Relaxed surfaces of Sc3Ir (Pnma)

Miller indices refer to the conventional cell with roughly a = 6.8 Å, b = 8.5 Å, c = 6.0 Å. A slab's termination, or an adsorbate's site, needn't be the most stable one. Unless it was free, the lattice is the bulk crystal's, which may come from another functional.

A (010) slab with H added as an adsorbate (1 H, 4 Ir and 12 Sc atoms), relaxed in RPBE with the first 8 atoms held:
17
Lattice="6.1056 0 0 0 6.8325 0 0 0 22.4431" pbc="T T F"
Sc 4.14 1.177 6.352
Sc 5.018 4.593 6.352
Sc 0.82 0.217 7.724
Sc 2.233 3.633 7.724
Ir 5.781 2.62 7.89
Ir 3.378 6.036 7.89
Sc 4.104 1.229 9.543
Sc 5.054 4.646 9.543
Sc 1.051 2.172 10.408
Sc 1.968 5.605 10.423
Ir 2.77 0.783 12.002
Ir 0.299 4.194 12.047
Sc 3.854 3.208 12.215
Sc 5.278 6.618 12.324
Sc 1.059 2.148 13.566
Sc 1.828 5.722 13.616
H 0.267 0.241 14.128

A (010) slab with H added as an adsorbate (1 H, 4 Ir and 12 Sc atoms), relaxed in RPBE with the first 8 atoms held:
17
Lattice="6.1056 0 0 0 6.8325 0 0 0 22.4431" pbc="T T F"
Sc 4.14 1.177 6.352
Sc 5.018 4.593 6.352
Sc 0.82 0.217 7.724
Sc 2.233 3.633 7.724
Ir 5.781 2.62 7.89
Ir 3.378 6.036 7.89
Sc 4.104 1.229 9.543
Sc 5.054 4.646 9.543
Sc 1.059 2.231 10.44
Sc 2.001 5.561 10.414
Ir 2.777 0.775 12.011
Sc 3.891 3.191 12.199
Sc 5.369 6.671 12.224
Ir 0.383 4.235 12.32
H 5.155 4.681 13.353
Sc 1.207 2.192 13.63
Sc 2.145 5.663 13.62

A (010) slab with CO added as an adsorbate (1 C, 4 Ir, 1 O and 12 Sc atoms), relaxed in RPBE with the first 8 atoms held:
18
Lattice="6.1056 0 0 0 6.8325 0 0 0 22.4431" pbc="T T F"
Sc 4.14 1.177 6.352
Sc 5.018 4.593 6.352
Sc 0.82 0.217 7.724
Sc 2.233 3.633 7.724
Ir 5.781 2.62 7.89
Ir 3.378 6.036 7.89
Sc 4.104 1.229 9.543
Sc 5.054 4.646 9.543
Sc 2.02 5.637 10.416
Sc 1.065 2.177 10.478
Ir 0.316 4.241 11.926
Ir 2.762 0.736 11.997
Sc 5.289 6.589 12.212
Sc 3.959 3.19 12.428
Sc 2.001 5.534 13.744
Sc 1.326 2.41 13.79
C 3.04 3.682 14.204
O 2.032 3.911 15.117

A (010) slab (4 Ir and 12 Sc atoms), relaxed in RPBE with the first 8 atoms held:
16
Lattice="6.1056 0 0 0 6.8325 0 0 0 22.4431" pbc="T T F"
Sc 4.14 1.177 6.352
Sc 5.018 4.593 6.352
Sc 0.82 0.217 7.724
Sc 2.233 3.633 7.724
Ir 5.781 2.62 7.89
Ir 3.378 6.036 7.89
Sc 4.104 1.229 9.543
Sc 5.054 4.646 9.543
Sc 1.051 2.183 10.405
Sc 1.998 5.604 10.404
Ir 2.727 0.794 12.062
Ir 0.327 4.212 12.057
Sc 3.871 3.199 12.219
Sc 5.283 6.615 12.223
Sc 1.078 2.235 13.594
Sc 1.967 5.652 13.597

A (010) slab with CH3 added as an adsorbate (1 C, 3 H, 4 Ir and 12 Sc atoms), relaxed in RPBE with the first 8 atoms held:
20
Lattice="6.1056 0 0 0 6.8325 0 0 0 22.4431" pbc="T T F"
Sc 4.14 1.177 6.352
Sc 5.018 4.593 6.352
Sc 0.82 0.217 7.724
Sc 2.233 3.633 7.724
Ir 5.781 2.62 7.89
Ir 3.378 6.036 7.89
Sc 4.104 1.229 9.543
Sc 5.054 4.646 9.543
Sc 1.98 5.58 10.439
Sc 1.037 2.196 10.451
Ir 2.811 0.795 11.972
Ir 0.366 4.216 12.146
Sc 5.287 6.579 12.185
Sc 3.935 3.195 12.252
Sc 1.207 2.102 13.671
Sc 1.932 5.787 13.696
C 0.986 0.448 15.394
H 6.063 0.819 15.585
H 1.679 1.136 15.936
H 1.027 6.342 15.985

A (010) slab (8 Ir and 24 Sc atoms), relaxed in r2SCAN:
32
Lattice="6.0651 0 0 0 6.75 0 0 0 30.6846" pbc="T T F"
Sc 4.117 1.149 7.568
Sc 4.98 4.524 7.568
Sc 0.814 0.218 8.94
Sc 2.219 3.593 8.94
Ir 5.759 2.588 9.091
Ir 3.339 5.963 9.091
Sc 4.104 1.191 10.699
Sc 4.994 4.566 10.699
Sc 1.08 2.159 11.595
Sc 1.953 5.534 11.595
Ir 2.86 0.711 13.249
Ir 0.172 4.086 13.249
Sc 3.668 3.157 13.262
Sc 5.429 6.532 13.262
Sc 1.091 2.17 14.86
Sc 1.941 5.545 14.86
Sc 4.124 1.205 15.824
Sc 4.974 4.58 15.824
Sc 0.636 0.218 17.423
Ir 5.893 2.664 17.436
Sc 2.397 3.593 17.423
Ir 3.205 6.039 17.436
Sc 4.112 1.216 19.09
Sc 4.985 4.591 19.09
Sc 1.071 2.184 19.985
Sc 1.962 5.559 19.985
Ir 2.726 0.787 21.593
Ir 0.306 4.162 21.593
Sc 3.846 3.157 21.744
Sc 5.252 6.532 21.744
Sc 1.085 2.226 23.116
Sc 1.948 5.601 23.116

A (100) slab (8 Ir and 24 Sc atoms), relaxed in r2SCAN:
32
Lattice="6.0651 0 0 0 8.3583 0 0 0 27.4261" pbc="T T F"
Sc 2.413 0.062 7.759
Sc 2.413 4.117 7.759
Sc 5.97 6.269 8.453
Sc 5.374 2.09 8.591
Ir 2.847 2.09 9.313
Ir 2.321 6.269 9.328
Sc 4.157 4.61 10.235
Sc 4.157 7.928 10.235
Sc 1.172 0.372 10.705
Sc 1.172 3.807 10.705
Ir 6.027 6.269 11.158
Sc 3.749 2.09 11.846
Sc 2.461 6.269 12.354
Ir 0.298 2.09 12.638
Sc 5.139 4.682 13.285
Sc 5.139 7.855 13.285
Sc 2.106 0.503 14.141
Sc 2.106 3.676 14.141
Ir 3.33 6.269 14.788
Sc 5.493 2.09 15.072
Sc 0.716 6.269 15.58
Ir 2.995 2.09 16.268
Sc 4.205 4.551 16.721
Sc 4.205 7.986 16.721
Sc 1.125 0.431 17.191
Sc 1.125 3.749 17.191
Ir 5.353 2.09 18.098
Ir 5.88 6.269 18.113
Sc 2.342 6.269 18.835
Sc 2.937 2.09 18.973
Sc 5.446 4.242 19.667
Sc 5.446 8.296 19.667

A (031) slab (20 Ir and 60 Sc atoms), relaxed in r2SCAN:
80
Lattice="6.75 0 0 0 20.0232 0 0 0 26.4198" pbc="T T F"
Sc 3.091 4.459 7.746
Ir 0.787 5.519 7.719
Sc 0.284 14.471 7.746
Ir 2.588 15.531 7.719
Sc 2.188 1.001 7.78
Sc 1.187 11.013 7.78
Sc 5.391 0.224 8.047
Sc 4.734 10.235 8.047
Sc 2.124 7.706 8.065
Sc 1.251 17.718 8.065
Sc 6.504 3.253 8.466
Sc 3.621 13.265 8.466
Sc 5.54 6.886 8.633
Sc 4.585 16.898 8.633
Ir 4.077 2.369 8.991
Ir 6.048 12.381 8.991
Ir 2.682 9.915 9.573
Ir 0.693 19.926 9.573
Sc 1.219 5.418 10.282
Sc 0.246 9.232 10.277
Sc 2.156 15.43 10.282
Sc 3.129 19.243 10.277
Sc 2.079 2.22 10.723
Sc 4.527 4.604 10.691
Sc 1.296 12.232 10.723
Sc 5.598 14.615 10.691
Sc 5.607 1.427 11.02
Sc 3.577 7.762 10.963
Sc 4.518 11.439 11.02
Sc 6.548 17.774 10.963
Ir 6.01 6.945 11.35
Ir 4.115 16.957 11.35
Ir 2.664 4.546 12.632
Ir 0.711 14.557 12.632
Sc 0.214 3.783 12.872
Sc 2.136 9.879 12.888
Sc 3.161 13.795 12.872
Sc 1.239 19.89 12.888
Sc 1.196 6.802 13.228
Sc 5.554 9.176 13.192
Sc 2.179 16.814 13.228
Sc 4.571 19.188 13.192
Sc 3.589 2.184 13.548
Sc 4.614 6.1 13.532
Sc 6.536 12.195 13.548
Sc 5.511 16.111 13.532
Ir 6.039 1.421 13.788
Ir 4.086 11.433 13.788
Ir 0.74 9.033 15.07
Ir 2.635 19.045 15.07
Sc 2.232 4.539 15.4
Sc 1.143 14.551 15.4
Sc 3.173 8.216 15.456
Sc 0.202 18.228 15.456
Sc 1.152 1.363 15.729
Sc 5.454 3.747 15.696
Sc 2.223 11.375 15.729
Sc 4.671 13.758 15.696
Sc 4.594 0.549 16.137
Sc 6.504 6.747 16.143
Sc 5.531 10.56 16.137
Sc 3.621 16.758 16.143
Ir 4.068 6.064 16.847
Ir 6.057 16.075 16.847
Ir 0.702 3.597 17.429
Ir 2.673 13.609 17.429
Sc 1.21 9.092 17.787
Sc 2.165 19.104 17.787
Sc 3.129 2.713 17.954
Sc 0.246 12.725 17.954
Sc 2.016 5.743 18.373
Sc 4.626 8.272 18.355
Sc 1.359 15.755 18.373
Sc 5.499 18.284 18.355
Sc 5.563 4.965 18.64
Sc 4.562 14.977 18.64
Ir 4.162 0.448 18.701
Sc 6.466 1.507 18.674
Ir 5.963 10.459 18.701
Sc 3.659 11.519 18.674

A (101) slab (12 Ir and 36 Sc atoms), relaxed in r2SCAN with the first 20 atoms held:
48
Lattice="8.3583 0 0 0 9.0746 0 0 0 28.1428" pbc="T T F"
Sc 0.466 5.921 11.639
Sc 3.713 5.921 11.639
Sc 6.269 7.856 11.67
Sc 2.09 2.994 11.961
Sc 6.269 4.146 12.592
Sc 4.645 1.219 12.914
Sc 7.892 1.219 12.914
Sc 2.09 8.359 12.883
Ir 2.09 6.014 13.953
Ir 2.09 1.68 14.179
Sc 0.466 3.971 14.519
Sc 3.713 3.971 14.519
Sc 4.645 7.223 14.546
Sc 7.892 7.223 14.546
Ir 6.269 0.439 14.886
Ir 6.269 5.18 15.112
Sc 0.466 0.9 16.151
Sc 3.713 0.9 16.151
Sc 6.269 2.835 16.181
Sc 2.09 7.048 16.473
Sc 2.09 9.012 7.723
Sc 6.269 0.357 8.301
Sc 2.09 4.415 8.541
Sc 4.572 6.485 8.555
Sc 7.965 6.485 8.555
Ir 2.09 2.02 9.529
Ir 2.09 6.915 9.476
Sc 4.644 3.182 9.941
Sc 7.894 3.182 9.941
Sc 0.446 9.067 10.182
Sc 3.733 9.067 10.182
Ir 6.269 5.552 10.363
Ir 6.269 1.229 10.694
Sc 6.269 8.15 17.038
Sc 2.09 3.402 17.514
Sc 4.688 5.277 17.465
Sc 7.85 5.277 17.465
Ir 2.09 0.953 18.338
Ir 2.09 5.791 18.777
Sc 0.473 8.082 19.045
Sc 3.706 8.082 19.045
Sc 4.661 2.114 19.073
Sc 7.877 2.114 19.073
Ir 6.269 0.038 19.362
Ir 6.269 4.306 19.473
Sc 6.269 6.773 20.312
Sc 0.374 4.861 20.461
Sc 3.805 4.861 20.461
